Relaxed surfaces of SrCoO3 (Pm-3m)

Miller indices refer to the conventional cell with roughly a = 3.8 Å. A slab's termination, or an adsorbate's site, needn't be the most stable one. Unless it was free, the lattice is the bulk crystal's, which may come from another functional.

A (211) slab (7 Co, 21 O and 7 Sr atoms, net moment 21 μB), relaxed in r2SCAN with the first 13 atoms held:
35
Lattice="5.3777 0 0 0 6.5864 0 0 0 26.2669" pbc="T T F"
Co 0 1.098 11.581
Sr 0 4.391 11.581
O 2.689 4.391 11.581
O 1.344 0 12.357
O 4.033 0 12.357
O 0 2.195 13.133
Sr 2.689 2.195 13.133
Co 2.689 5.489 13.133
O 1.344 4.391 13.91
O 4.033 4.391 13.91
Sr 0 0 14.686
O 2.689 0 14.686
Co 0 3.293 14.686
O 0.008 6.568 7.346
Sr 0.001 2.206 8.552
O 2.69 2.186 8.629
Co 0.001 5.482 8.625
O 1.331 4.433 9.16
O 4.051 4.433 9.16
O 5.377 0.105 10
Co 2.689 3.275 9.976
Sr 2.689 0.033 10.137
O 1.312 2.217 10.818
O 4.066 2.218 10.82
O 1.312 2.173 15.449
O 4.066 2.173 15.447
Sr 2.689 4.357 16.129
Co 2.689 1.116 16.291
O 5.377 4.286 16.267
O 1.331 6.544 17.107
O 4.051 6.544 17.107
O 2.69 2.205 17.638
Co 0.001 5.496 17.642
Sr 0.001 2.185 17.715
O 0.008 4.409 18.921

A (211) slab (7 Co, 21 O and 7 Sr atoms, net moment 21.3 μB), relaxed in r2SCAN with the first 15 atoms held:
35
Lattice="5.3777 0 0 0 6.5864 0 0 0 25.4907" pbc="T T F"
O 1.344 2.195 10.805
O 4.033 2.195 10.805
Co 0 1.098 11.581
Sr 0 4.391 11.581
O 2.689 4.391 11.581
O 1.344 0 12.357
O 4.033 0 12.357
O 0 2.195 13.133
Sr 2.689 2.195 13.133
Co 2.689 5.489 13.133
O 1.344 4.391 13.91
O 4.033 4.391 13.91
Sr 0 0 14.686
O 2.689 0 14.686
Co 0 3.293 14.686
O 1.125 6.453 7.634
O 4.253 6.453 7.634
Sr 0 2.184 8.56
O 2.689 2.318 8.617
Co 0 5.525 8.557
O 1.263 4.439 9.238
O 4.114 4.439 9.238
Sr 2.689 0.038 10.005
O 0 0.094 10.043
Co 2.689 3.329 9.99
O 1.285 2.183 15.479
O 4.093 2.183 15.479
Sr 2.689 4.402 16.08
Co 2.689 1.254 16.379
O 0 4.283 16.425
O 1.414 0.049 17.357
O 3.964 0.049 17.357
Co 0 5.666 17.495
Sr 0 2.154 17.664
O 2.689 2.443 17.735

A (110) slab (8 Co, 24 O and 8 Sr atoms, net moment 25 μB), relaxed in r2SCAN with the first 16 atoms held:
40
Lattice="5.3777 0 0 0 7.6053 0 0 0 26.1555" pbc="T T F"
O 0 0 11.733
Sr 2.689 0 11.733
Co 0 1.901 11.733
O 0 3.803 11.733
Sr 2.689 3.803 11.733
Co 0 5.704 11.733
O 1.344 1.901 13.078
O 4.033 1.901 13.078
O 1.344 5.704 13.078
O 4.033 5.704 13.078
Sr 0 0 14.422
O 2.689 0 14.422
Co 2.689 1.901 14.422
Sr 0 3.803 14.422
O 2.689 3.803 14.422
Co 2.689 5.704 14.422
O 1.261 1.901 7.894
O 4.116 5.704 7.894
O 2.689 0 8.942
O 2.689 3.803 8.942
Co 2.514 1.901 9.037
Co 2.863 5.704 9.037
Sr 0 0 9.065
Sr 0 3.803 9.065
O 4.033 1.901 10.126
O 1.345 5.704 10.126
O 1.351 1.901 10.512
O 4.027 5.704 10.512
O 4.04 1.901 15.644
O 1.338 5.704 15.644
O 1.344 1.901 16.03
O 4.034 5.704 16.03
Sr 2.689 0 17.091
Co 5.203 1.901 17.118
Sr 2.689 3.803 17.091
Co 0.175 5.704 17.118
O 0 0 17.213
O 0 3.803 17.213
O 3.95 1.901 18.262
O 1.427 5.704 18.262

A (221) slab (18 Co, 54 O and 18 Sr atoms, net moment 52 μB), relaxed in r2SCAN with the first 36 atoms held:
90
Lattice="8.503 0 0 -3.4012 10.2035 0 0 0 26.8079" pbc="T T F"
O 4.251 0 11.503
Co -0.85 2.551 11.503
O 3.401 2.551 11.503
O 2.551 5.102 11.503
Co -2.551 7.653 11.503
O 1.701 7.653 11.503
Sr 1.701 0.567 12.136
O 0.85 3.118 12.136
Sr 0 5.669 12.136
O -0.85 8.22 12.136
O 7.653 1.134 12.77
Co 2.551 3.685 12.77
O 6.802 3.685 12.77
O 5.952 6.235 12.77
Co 0.85 8.786 12.77
O 5.102 8.786 12.77
Sr 5.102 1.701 13.404
O 4.251 4.251 13.404
Sr 3.401 6.802 13.404
O 2.551 9.353 13.404
O 2.551 2.267 14.038
O 1.701 4.818 14.038
Co 5.952 4.818 14.038
O 0.85 7.369 14.038
O 0 9.92 14.038
Co 4.251 9.92 14.038
O 0.85 0.283 14.671
Sr 0 2.834 14.671
O -0.85 5.385 14.671
Sr -1.701 7.936 14.671
Co 2.551 0.85 15.305
O 6.802 0.85 15.305
O 5.952 3.401 15.305
Co 0.85 5.952 15.305
O 5.102 5.952 15.305
O 4.251 8.503 15.305
O 5.314 5.405 6.924
O -0.176 4.13 7.868
Co 4.385 4.458 7.915
O -1.579 9.269 7.914
Sr 4.968 7.581 8.244
O 4.575 10.185 8.169
Sr 6.776 2.131 8.433
O 4.34 2.953 8.744
Co 0.998 0.133 8.947
O 3.372 5.393 8.88
Co -0.666 5.265 9.005
O 4.982 0.427 9.064
O 2.628 7.866 9.115
O 2.424 0.977 9.592
O -1.693 6.56 9.63
Sr 0.166 8.528 9.595
Sr 1.725 3.434 9.662
O 0.856 5.975 9.676
O -0.038 1.576 10.145
Co 4.228 1.424 10.22
O -1.124 4.042 10.239
Co 2.563 6.544 10.222
O -2.662 9.13 10.352
O 4.38 7.009 10.832
O 5.915 2.005 10.864
Sr 3.377 9.669 10.916
Sr 5.074 4.527 11.013
Sr 1.728 9.089 15.79
Sr 3.389 3.996 15.903
O 2.57 6.523 15.915
O 4.184 1.314 15.958
O 1.755 2.093 16.45
Co 5.934 2.005 16.57
Co 4.242 7.06 16.581
O 0.212 7.315 16.564
O 0.739 4.662 16.666
O -0.848 9.659 17.091
O -0.791 2.625 17.217
Sr 6.644 5.033 17.214
O 5.857 7.784 17.226
Sr 5.064 10.187 17.173
O 5.118 3.02 17.707
O 4.219 5.816 17.742
Co -0.942 7.989 17.749
O 5.969 0.573 17.903
Co 0.835 2.914 17.863
O 3.206 8.233 18.073
Sr 1.762 6.134 18.368
Sr 3.397 1.385 18.554
O 2.16 3.714 18.614
O 0.86 1.56 18.91
O -0.68 6.786 18.892
Co 2.308 9.441 18.889
O 1.032 9.682 19.911

A (210) slab (14 Co, 42 O and 14 Sr atoms, net moment 43.1 μB), relaxed in r2SCAN with the first 26 atoms held:
70
Lattice="7.6053 0 0 0 8.503 0 0 0 27.3041" pbc="T T F"
O 1.901 0 11.951
O 5.704 0 11.951
O 0 4.251 11.951
Co 1.901 4.251 11.951
O 3.803 4.251 11.951
Co 5.704 4.251 11.951
O 1.901 2.551 12.802
O 5.704 2.551 12.802
Sr 0 6.802 12.802
Sr 3.803 6.802 12.802
O 0 0.85 13.652
Co 1.901 0.85 13.652
O 3.803 0.85 13.652
Co 5.704 0.85 13.652
O 1.901 5.102 13.652
O 5.704 5.102 13.652
Sr 0 3.401 14.502
Sr 3.803 3.401 14.502
O 1.901 7.653 14.502
O 5.704 7.653 14.502
O 1.901 1.701 15.353
O 5.704 1.701 15.353
O 0 5.952 15.353
Co 1.901 5.952 15.353
O 3.803 5.952 15.353
Co 5.704 5.952 15.353
O 6.899 2.398 7.551
Sr 7.584 0.031 7.925
O 3.912 2.594 7.94
O 1.893 4.173 7.897
Co 5.55 2.393 8.611
Co 2.223 2.715 8.628
O 5.835 6.836 8.685
O 1.82 6.947 8.672
O 1.886 1.076 9.192
Sr 3.802 5.35 9.335
O 5.741 0.855 9.469
Sr 0.064 5.152 9.469
O 5.701 3.555 9.995
Co 1.933 7.692 10.232
O 1.753 3.343 10.299
Co 5.702 7.627 10.275
O 0.017 7.779 10.316
O 3.818 7.634 10.358
O 1.897 5.883 11.106
O 5.732 5.982 11.13
Sr 3.789 1.644 11.182
Sr 0.015 1.691 11.205
Sr 3.818 0.01 16.099
Sr 7.592 0.056 16.122
O 1.929 4.221 16.174
O 5.7 4.32 16.198
O 0.015 2.57 16.946
O 3.819 2.424 16.988
Co 1.899 2.577 17.029
O 5.556 6.861 17.005
Co 5.735 2.511 17.072
O 1.899 6.648 17.309
O 1.938 0.845 17.836
Sr 3.867 5.052 17.835
Sr 0 4.853 17.97
O 5.689 0.625 18.112
O 5.622 3.256 18.632
O 2.032 3.368 18.619
Co 6.026 7.489 18.676
Co 1.747 7.81 18.693
Sr 3.781 1.669 19.379
O 5.696 6.03 19.408
O 0.109 7.61 19.364
O 3.097 7.806 19.753
